Relaxed surfaces of CsSmW2O8 (C2/c)

Miller indices refer to the conventional cell with roughly a = 11.0 Å, b = 10.9 Å, c = 7.6 Å, beta = 129.7°. A slab's termination, or an adsorbate's site, needn't be the most stable one. Unless it was free, the lattice is the bulk crystal's, which may come from another functional.

A (110) slab (4 Cs, 32 O, 4 Sm and 8 W atoms), relaxed in r2SCAN+rVV10:
48
Lattice="7.6075 0 0 3.4551 6.7324 0 0 0 28.3363" pbc="T T F"
O 7.168 3.38 8.208
O 10.689 6.616 8.341
O 4.09 3.411 8.486
O 5.551 5.534 8.585
O 7.916 6.683 8.962
W 3.448 5.026 9.094
W 7.173 4.979 9.067
Cs 1.867 1.599 9.311
Sm 5.684 1.821 9.293
O 9.331 4.531 9.384
O 6.78 4.436 10.708
O 3.99 5.33 10.758
O 6.995 1.351 11.21
O 4.365 2.401 11.27
O 3.196 0.056 12.317
Cs 9.16 5.096 12.323
O 1.664 2.159 12.465
Sm 5.378 4.862 12.546
W 3.863 1.633 12.837
W 7.648 1.561 12.869
O 5.476 1.08 13.346
O 6.908 3.273 13.34
O 4.002 6.607 13.437
O 3.83 3.504 13.625
O 3.08 1.488 14.712
O 6.364 5.117 14.899
O 7.61 1.719 14.996
O 9.041 3.912 14.99
W 3.047 3.359 15.499
W 6.87 3.431 15.467
Sm 1.532 0.13 15.79
O 5.246 2.833 15.872
O 3.715 4.936 16.019
Cs 8.813 6.628 16.013
O 2.545 2.591 17.066
O 7.523 3.641 17.127
O 7.738 0.556 17.628
O 6.376 6.394 17.578
O 5.187 0.461 18.952
Sm 8.834 3.171 19.043
Cs 5.044 3.393 19.025
W 6.917 6.698 19.242
W 7.344 0.013 19.269
O 10.057 5.042 19.375
O 4.814 6.19 19.752
O 2.82 1.581 19.85
O 7.283 5.109 19.995
O 7.349 1.612 20.128

A (110) slab (4 Cs, 32 O, 4 Sm and 8 W atoms), relaxed in r2SCAN+rVV10:
48
Lattice="7.6075 0 0 3.4551 6.7324 0 0 0 28.641" pbc="T T F"
O 3.7 2.806 8.189
O 8.49 4.508 8.41
Cs 2.367 0.065 8.811
O 7.431 1.778 9.032
O 5.864 3.893 9.405
Sm 9.568 6.615 9.61
W 8.006 3.377 9.711
W 4.24 3.248 9.771
O 2.022 2.818 10.227
O 3.497 5.026 10.151
O 4.758 1.571 10.429
O 7.993 5.323 10.629
O 7.24 3.243 11.555
O 7.029 0.169 11.744
O 5.58 5.756 11.834
O 4.173 3.491 11.948
W 3.436 5.197 12.322
W 7.181 5.179 12.362
O 9.424 4.605 12.728
Sm 5.712 1.96 12.83
Cs 1.898 1.695 12.994
O 7.852 6.704 13.017
O 6.677 4.197 13.84
O 4.051 5.483 13.964
O 7.011 1.25 14.677
O 4.386 2.535 14.801
O 3.211 0.028 15.624
Cs 9.164 5.038 15.647
Sm 5.35 4.772 15.811
O 1.639 2.128 15.913
W 7.626 1.535 16.319
W 3.882 1.553 16.279
O 6.889 3.241 16.693
O 5.483 0.977 16.807
O 4.034 6.564 16.897
O 3.822 3.489 17.086
O 3.07 1.409 18.012
O 6.304 5.161 18.212
O 9.041 3.914 18.414
O 7.565 1.706 18.49
W 3.057 3.355 18.93
W 6.823 3.485 18.87
Sm 1.495 0.118 19.031
O 5.198 2.84 19.236
O 3.631 4.954 19.609
Cs 8.696 6.668 19.83
O 2.573 2.224 20.231
O 7.363 3.927 20.452

A (001) slab (4 Cs, 32 O, 4 Sm and 8 W atoms), relaxed in r2SCAN+rVV10:
48
Lattice="7.5672 0 0 -0.029 7.5672 0 0 0 27.7055" pbc="T T F"
O 6.356 2.716 8.215
O 6.594 7.43 8.401
O 1.569 0.866 8.924
O 3.366 3.32 8.956
Cs 3.919 6.512 9.012
O 0.893 5.566 9.112
W 5.058 2.87 9.423
Sm 0.922 3.213 9.446
W 0.303 7.241 9.538
O 5.787 4.189 10.351
O 4.967 1.443 10.475
O 0.062 1.515 10.755
O 6.725 6.844 11.095
O 1.818 6.785 11.321
O 1.029 4.179 11.646
O 3.68 4.979 12.094
W 6.55 0.987 12.257
Cs 2.815 1.759 12.394
Sm 5.99 5.071 12.476
W 2.016 5.488 12.493
O 6.017 2.64 12.694
O 5.241 7.448 13.028
O 0.271 0.749 13.447
O 0.325 5.619 13.696
O 2.441 6.702 14.009
O 2.524 4.005 14.259
O 5.093 4.872 14.677
O 4.345 2.114 15.011
W 0.75 6.833 15.212
Sm 4.344 7.25 15.23
Cs 7.547 2.995 15.311
W 3.813 3.767 15.449
O 6.653 7.342 15.612
O 1.766 0.575 16.06
O 0.949 5.536 16.384
O 3.608 5.476 16.61
O 2.733 3.239 16.951
O 5.396 3.311 17.23
O 4.576 0.565 17.354
W 2.463 5.08 18.168
Sm 1.873 1.541 18.259
W 5.305 1.884 18.282
O 1.874 6.755 18.593
O 6.997 1.433 18.75
Cs 6.414 5.809 18.693
O 1.226 3.888 18.781
O 3.74 4.891 19.305
O 4.007 2.038 19.49

A (11-2) slab (8 Cs, 64 O, 8 Sm and 16 W atoms), relaxed in r2SCAN+rVV10:
96
Lattice="7.5672 0 0 -3.4155 13.0431 0 0 0 29.6917" pbc="T T F"
O 0.6 3.153 7.806
O -0.209 11.12 7.818
Cs 2.851 11.387 8.356
O 2.726 4.878 8.722
O -0.991 8.439 8.708
O 3.775 8.558 8.9
W 1.038 4.294 9.018
Sm 4.959 4.625 9.109
O -0.317 5.527 9.05
W -0.742 10.142 9.156
O 6.715 1.175 9.353
O 4.259 2.363 9.452
O -2.139 10.924 9.999
O 0.613 9.924 10.321
Cs 1.842 0.709 10.449
O 4.801 6.44 10.412
W 5.483 1.52 10.519
O 2.051 7.192 10.467
W 3.674 7.964 10.508
O 0.962 3.487 10.602
Sm -0.243 7.372 10.727
O 1.464 12.879 10.807
O 5.794 3.614 10.87
O 3.29 9.671 11.339
O -2.078 8.654 11.437
O -0.148 5.465 12.048
O 6.709 1.766 12.063
Cs 3.062 4.613 12.241
Sm 1.55 10.958 12.235
O 4.027 1.864 12.304
W -2.512 10.378 12.253
W -0.643 3.788 12.443
O -0.855 11.029 12.412
O 3.971 11.865 12.403
O 3.283 7.433 12.798
O 0.672 8.282 12.816
O 0.625 3.179 13.599
O 5.623 4.126 13.589
O 2.097 0.563 13.714
O 1.406 12.756 13.801
W 3.751 1.209 13.921
O 4.841 9.75 13.899
Sm 7.339 0.643 14.012
W 1.995 7.749 13.964
Cs -1.706 7.003 14.235
O 2.184 9.793 14.204
O 1.54 6.057 14.371
O 3.34 2.915 14.764
O 5.497 1.846 14.928
O 3.881 11.748 15.321
O 3.237 8.011 15.488
Cs -0.44 10.802 15.457
Sm 1.498 4.119 15.68
W 3.426 10.056 15.728
W 5.086 3.553 15.771
O 0.58 8.055 15.792
O 4.015 5.049 15.89
O -0.827 4.198 15.978
O 3.214 0.635 16.103
O 0.644 1.583 16.093
O 4.75 9.523 16.875
O 2.138 10.372 16.893
W 1.912 0.974 17.249
O 1.45 5.94 17.288
O -1.291 6.776 17.28
O 4.81 2.898 17.388
W 0.366 7.426 17.438
Cs 5.775 0.148 17.451
Sm 3.871 6.847 17.457
O 2.128 2.996 17.629
O -1.998 12.34 17.643
O -0.068 9.151 18.255
O 2.131 8.134 18.353
O 3.043 1.148 18.821
O 3.958 4.926 18.885
Sm -1.903 10.433 18.964
O 0.308 1.275 19.09
W 3.353 3.242 19.172
Cs -0.573 4.053 19.243
W 1.748 9.841 19.184
O 3.37 10.613 19.225
O 0.62 11.365 19.28
O 4.808 7.881 19.371
O -0.007 6.881 19.692
O 4.578 2.398 20.24
O 2.122 3.587 20.338
W -1.404 7.663 20.536
Sm 3.877 0.137 20.583
O -1.829 12.278 20.641
W 0.231 0.468 20.674
O 1.646 9.247 20.792
O -1.155 9.365 20.984
O 2.696 12.927 20.97
Cs 2.57 6.418 21.336
O 0.67 1.609 21.886
O 5.63 6.684 21.874

A (20-1) slab (4 Cs, 32 O, 4 Sm and 8 W atoms), relaxed in r2SCAN+rVV10 with the first 24 atoms held:
48
Lattice="7.91 0 0 -0.6985 7.8791 0 0 0 27.7444" pbc="T T F"
O 3.279 3.278 11.538
O 6.275 3.028 11.609
O 2.712 5.84 11.551
W 6.606 1.142 12.037
O 5.381 7.264 12.127
Cs 2.416 0.635 12.536
Sm 6.568 5.171 12.536
O 0.847 4.174 12.945
W 2.551 4.854 13.035
O 7.574 1.389 13.521
O 4.973 1.728 13.535
O 4.459 4.69 13.464
O 2.239 6.151 14.21
O -0.363 6.49 14.223
O 2.753 3.189 14.281
W 4.661 3.026 14.709
O 6.364 3.705 14.799
Sm 0.644 2.708 15.208
Cs 4.795 7.244 15.208
O 1.831 0.615 15.617
W 0.605 6.737 15.708
O 0.937 4.851 16.136
O 4.5 2.04 16.193
O 3.932 4.601 16.207
O 0.259 5.387 8.146
O 4.102 2.984 8.813
Cs 1.103 2.761 8.904
O 6.224 7.307 8.934
O 1.556 7.632 9.244
W 0.003 6.677 9.278
Sm 4.12 6.956 10.016
O 5.162 4.947 10.436
W 4.652 3.173 10.453
O 4.992 1.222 10.693
O 0.009 0.955 10.904
O -0.022 5.908 10.874
O 7.203 6.924 16.84
O 7.234 1.971 16.87
O 2.219 6.657 17.051
O 2.05 2.932 17.308
W 2.559 4.706 17.292
Sm 3.092 0.923 17.728
O 5.655 0.247 18.5
W 7.209 1.202 18.466
O 0.988 0.572 18.811
Cs 6.108 5.118 18.84
O 3.109 4.895 18.931
O 6.953 2.492 19.598
